Relaxed structures: P-3m1 HfS2(0001) on P-4m2 InGaP2(100) [zincblende (110)]

10 cells of HfS2(0001) on 5 of InGaP2(100), with [14-50] along [02-1]; the film is strained by +3.9% and −4.1% in the plane and +0.5% along its normal. The learned potential PET-MAD placed the film on the substrate, for up to three pairs of terminations. DFT then relaxed up to 6 Å on each side of the interface, with the rest of the substrate held and the rest of the film rigid, and the same atoms of each slab alone.

The strained slab of P-3m1 HfS2(0001) alone (40 Hf and 80 S atoms), relaxed in r2SCAN+rVV10:
120
Lattice="-7.9693 5.7092 0 -3.9847 -11.4185 0 0 0 33.6" pbc="T T F"
S -4.871 -8.07 6.529
S -8.457 -6.928 6.527
S -2.084 -5.789 6.53
S -5.669 -4.647 6.53
S -9.255 -3.504 6.529
S -2.881 -2.362 6.528
S -6.466 -1.221 6.529
S -0.091 -0.077 6.528
S -3.677 1.063 6.528
S -7.263 2.205 6.526
Hf -3.386 -9.565 7.968
Hf -6.973 -8.423 7.964
Hf -4.185 -6.14 7.971
Hf -7.771 -4.997 7.967
Hf -1.394 -3.856 7.963
Hf -4.98 -2.716 7.968
Hf -8.566 -1.571 7.967
Hf -2.191 -0.43 7.966
Hf -5.777 0.711 7.967
Hf -6.575 4.137 7.962
S -5.489 -9.909 9.401
S -2.698 -7.625 9.402
S -6.286 -6.484 9.402
S -9.872 -5.342 9.4
S -3.494 -4.199 9.402
S -7.081 -3.058 9.402
S -0.705 -1.916 9.399
S -4.292 -0.773 9.401
S -7.878 0.369 9.401
S -5.09 2.653 9.4
S -3.979 -11.349 12.408
S -4.776 -7.923 12.408
S -8.362 -6.781 12.408
S -1.987 -5.639 12.408
S -5.573 -4.498 12.408
S -9.159 -3.356 12.408
S -2.784 -2.214 12.408
S -6.37 -1.072 12.408
S -3.581 1.212 12.408
S -7.167 2.354 12.408
Hf -3.289 -9.414 13.846
Hf -6.875 -8.272 13.846
Hf -4.086 -5.988 13.846
Hf -7.672 -4.846 13.846
Hf -1.296 -3.704 13.846
Hf -4.883 -2.563 13.846
Hf -8.469 -1.421 13.846
Hf -2.093 -0.279 13.846
Hf -5.68 0.863 13.846
Hf -6.476 4.289 13.846
S -5.396 -9.764 15.285
S -6.193 -6.338 15.285
S -9.779 -5.196 15.285
S -3.404 -4.054 15.285
S -6.99 -2.913 15.285
S -10.576 -1.771 15.285
S -4.201 -0.629 15.285
S -7.787 0.513 15.285
S -4.998 2.797 15.285
S -8.584 3.938 15.285
S -3.979 -11.349 18.324
S -4.776 -7.923 18.324
S -8.362 -6.781 18.324
S -1.987 -5.639 18.324
S -5.573 -4.498 18.324
S -9.159 -3.356 18.324
S -2.784 -2.214 18.324
S -6.37 -1.072 18.324
S -3.581 1.212 18.324
S -7.167 2.354 18.324
Hf -3.289 -9.414 19.762
Hf -6.875 -8.272 19.762
Hf -4.086 -5.988 19.762
Hf -7.672 -4.846 19.762
Hf -1.296 -3.704 19.762
Hf -4.883 -2.563 19.762
Hf -8.469 -1.421 19.762
Hf -2.093 -0.279 19.762
Hf -5.68 0.863 19.762
Hf -6.476 4.289 19.762
S -5.396 -9.764 21.201
S -6.193 -6.338 21.201
S -9.779 -5.196 21.201
S -3.404 -4.054 21.201
S -6.99 -2.913 21.201
S -10.576 -1.771 21.201
S -4.201 -0.629 21.201
S -7.787 0.513 21.201
S -4.998 2.797 21.201
S -8.584 3.938 21.201
S -4.697 -7.791 24.203
S -8.283 -6.649 24.203
S -11.869 -5.508 24.203
S -5.494 -4.366 24.203
S -9.08 -3.224 24.203
S -2.704 -2.082 24.203
S -6.291 -0.94 24.203
S -9.877 0.202 24.203
S -3.501 1.344 24.203
S -7.088 2.485 24.203
Hf -6.797 -8.144 25.637
Hf -4.008 -5.86 25.637
Hf -7.594 -4.718 25.637
Hf -11.18 -3.577 25.637
Hf -4.804 -2.435 25.637
Hf -8.391 -1.293 25.637
Hf -2.015 -0.151 25.637
Hf -5.601 0.991 25.637
Hf -9.188 2.133 25.637
Hf -6.398 4.416 25.637
S -5.314 -9.632 27.074
S -6.111 -6.206 27.074
S -9.698 -5.065 27.074
S -3.322 -3.923 27.074
S -6.908 -2.781 27.074
S -10.495 -1.639 27.074
S -4.119 -0.497 27.074
S -7.705 0.645 27.074
S -4.916 2.928 27.074
S -8.502 4.07 27.074

The interface (30 Ga, 40 Hf, 30 In, 60 P and 80 S atoms), relaxed in r2SCAN+rVV10:
240
Lattice="-7.9693 5.7092 0 -3.9847 -11.4185 0 0 0 60.48" pbc="T T F"
P -5.983 -7.467 7.24
P -9.967 -1.758 7.24
P -5.983 -1.758 7.24
P -1.998 -1.758 7.24
P -5.983 3.951 7.24
In -7.976 -6.113 7.807
In -3.991 -6.113 7.807
In -7.976 -0.404 7.807
In -3.991 -0.404 7.807
In -7.976 5.305 7.807
P -3.984 -9.884 9.38
Ga -5.975 -8.574 9.35
P -7.968 -4.175 9.38
P -3.984 -4.175 9.38
Ga -9.96 -2.865 9.35
Ga -5.975 -2.865 9.35
Ga -1.99 -2.865 9.35
P -7.968 1.534 9.38
P -3.984 1.534 9.38
Ga -5.975 2.845 9.35
P -5.978 -7.285 11.379
In -7.968 -5.722 11.412
In -3.984 -5.722 11.412
P -9.962 -1.576 11.379
P -5.978 -1.575 11.379
P -1.993 -1.575 11.379
In -7.968 -0.013 11.412
In -3.984 -0.013 11.412
P -5.978 4.134 11.379
In -7.968 5.697 11.412
P -3.985 -9.87 13.381
Ga -5.977 -8.564 13.381
P -7.969 -4.161 13.381
P -3.985 -4.161 13.381
Ga -9.962 -2.855 13.381
Ga -5.977 -2.855 13.381
Ga -1.992 -2.855 13.381
P -7.969 1.548 13.381
P -3.985 1.548 13.381
Ga -5.977 2.855 13.381
P -5.977 -7.257 15.373
In -7.969 -5.709 15.373
In -3.985 -5.709 15.373
P -9.962 -1.548 15.373
P -5.977 -1.548 15.373
P -1.992 -1.548 15.373
In -7.969 0 15.373
In -3.985 0 15.373
In 0 0 15.373
P -5.977 4.161 15.373
P -3.985 -9.87 17.365
Ga -5.977 -8.564 17.365
P -7.969 -4.161 17.365
P -3.985 -4.161 17.365
Ga -9.962 -2.855 17.365
Ga -5.977 -2.855 17.365
Ga -1.992 -2.855 17.365
P -7.969 1.548 17.365
P -3.985 1.548 17.365
Ga -5.977 2.855 17.365
P -5.977 -7.257 19.358
In -7.969 -5.709 19.358
In -3.985 -5.709 19.358
P -9.962 -1.548 19.358
P -5.977 -1.548 19.358
P -1.992 -1.548 19.358
In -7.969 0 19.358
In -3.985 0 19.358
In 0 0 19.358
P -5.977 4.161 19.358
P -3.985 -9.87 21.35
Ga -5.977 -8.564 21.35
P -7.969 -4.161 21.35
P -3.985 -4.161 21.35
Ga -9.962 -2.855 21.35
Ga -5.977 -2.855 21.35
Ga -1.992 -2.855 21.35
P -7.969 1.548 21.35
P -3.985 1.548 21.35
Ga -5.977 2.855 21.35
P -5.977 -7.257 23.342
In -7.969 -5.709 23.342
In -3.985 -5.709 23.342
P -9.962 -1.548 23.342
P -5.977 -1.548 23.342
P -1.992 -1.548 23.342
In -7.969 0 23.342
In -3.985 0 23.342
In 0 0 23.342
P -5.977 4.161 23.342
Ga -5.98 -8.579 25.3
Ga -9.963 -2.871 25.299
Ga -5.982 -2.872 25.3
Ga -1.994 -2.871 25.303
Ga -5.979 2.841 25.304
P -3.987 -9.893 25.366
P -7.973 -4.186 25.368
P -3.988 -4.184 25.366
P -7.97 1.523 25.372
P -3.987 1.525 25.367
P -5.983 -7.227 27.27
P -9.962 -1.524 27.271
P -5.983 -1.534 27.278
P -1.998 -1.533 27.281
P -5.98 4.185 27.282
In -3.993 -11.4 27.44
In -3.983 -5.686 27.444
In -3.994 0.015 27.441
In -7.975 -5.681 27.452
In -7.97 0.023 27.456
Ga -5.998 -8.927 28.869
Ga -9.967 -3.213 28.883
Ga -5.975 -3.225 28.893
Ga -1.991 -3.224 28.895
Ga -5.985 2.485 28.887
P -4.003 -9.959 29.555
P -7.977 -4.258 29.582
P -3.979 -4.276 29.581
P -7.966 1.44 29.59
P -3.996 1.435 29.571
S -4.321 -7.127 32.706
S -7.904 -5.981 32.733
S -11.48 -4.836 32.75
S -5.139 -3.698 32.709
S -8.713 -2.56 32.703
S -2.319 -1.391 32.663
S -5.914 -0.256 32.664
S -9.515 0.872 32.687
S -3.102 2.025 32.725
S -6.695 3.175 32.68
Hf -3.634 -5.185 34.14
Hf -4.436 -1.755 34.107
Hf -8.019 -0.611 34.116
Hf -5.224 1.667 34.126
Hf -8.817 2.809 34.109
Hf -6.424 -7.465 34.172
Hf -10.005 -6.324 34.171
Hf -7.223 -4.041 34.166
Hf -10.809 -2.903 34.171
Hf -1.635 0.527 34.158
S -4.938 -8.96 35.608
S -8.533 -7.835 35.6
S -5.727 -5.526 35.598
S -9.315 -4.387 35.608
S -2.948 -3.233 35.553
S -6.534 -2.084 35.569
S -10.114 -0.951 35.583
S -3.754 0.166 35.569
S -7.332 1.324 35.552
S -8.138 4.718 35.587
S -4.239 -6.985 38.58
S -7.825 -5.843 38.58
S -11.411 -4.702 38.58
S -5.036 -3.56 38.58
S -8.622 -2.418 38.58
S -2.246 -1.276 38.58
S -5.833 -0.134 38.58
S -9.419 1.008 38.58
S -3.043 2.149 38.58
S -6.63 3.291 38.58
Hf -6.338 -7.334 40.019
Hf -9.924 -6.192 40.019
Hf -3.549 -5.05 40.019
Hf -7.135 -3.909 40.019
Hf -10.721 -2.767 40.019
Hf -4.345 -1.625 40.019
Hf -7.932 -0.483 40.019
Hf -1.556 0.659 40.019
Hf -5.142 1.801 40.019
Hf -8.729 2.942 40.019
S -4.859 -8.826 41.458
S -8.445 -7.684 41.458
S -5.656 -5.4 41.458
S -9.242 -4.259 41.458
S -2.867 -3.117 41.458
S -6.453 -1.975 41.458
S -10.039 -0.833 41.458
S -3.663 0.309 41.458
S -7.25 1.451 41.458
S -8.047 4.876 41.458
S -4.239 -6.985 44.497
S -7.825 -5.843 44.497
S -11.411 -4.702 44.497
S -5.036 -3.56 44.497
S -8.622 -2.418 44.497
S -2.246 -1.276 44.497
S -5.833 -0.134 44.497
S -9.419 1.008 44.497
S -3.043 2.149 44.497
S -6.63 3.291 44.497
Hf -6.338 -7.334 45.935
Hf -9.924 -6.192 45.935
Hf -3.549 -5.05 45.935
Hf -7.135 -3.909 45.935
Hf -10.721 -2.767 45.935
Hf -4.345 -1.625 45.935
Hf -7.932 -0.483 45.935
Hf -1.556 0.659 45.935
Hf -5.142 1.801 45.935
Hf -8.729 2.942 45.935
S -4.859 -8.826 47.374
S -8.445 -7.684 47.374
S -5.656 -5.4 47.374
S -9.242 -4.259 47.374
S -2.867 -3.117 47.374
S -6.453 -1.975 47.374
S -10.039 -0.833 47.374
S -3.663 0.309 47.374
S -7.25 1.451 47.374
S -8.047 4.876 47.374
S -6.949 -9.137 50.375
S -4.16 -6.854 50.375
S -7.746 -5.712 50.375
S -11.332 -4.57 50.375
S -4.957 -3.428 50.375
S -8.543 -2.286 50.375
S -2.167 -1.144 50.375
S -5.754 -0.002 50.375
S -9.34 1.14 50.375
S -6.55 3.423 50.375
Hf -6.26 -7.206 51.809
Hf -9.846 -6.064 51.809
Hf -3.47 -4.923 51.809
Hf -7.056 -3.781 51.809
Hf -10.643 -2.639 51.809
Hf -4.267 -1.497 51.809
Hf -7.853 -0.355 51.809
Hf -1.478 0.787 51.809
Hf -5.064 1.929 51.809
Hf -8.65 3.07 51.809
S -4.777 -8.694 53.247
S -8.364 -7.552 53.247
S -5.574 -5.269 53.247
S -9.16 -4.127 53.247
S -2.785 -2.985 53.247
S -6.371 -1.843 53.247
S -9.957 -0.701 53.247
S -3.582 0.441 53.247
S -7.168 1.582 53.247
S -7.965 5.008 53.247
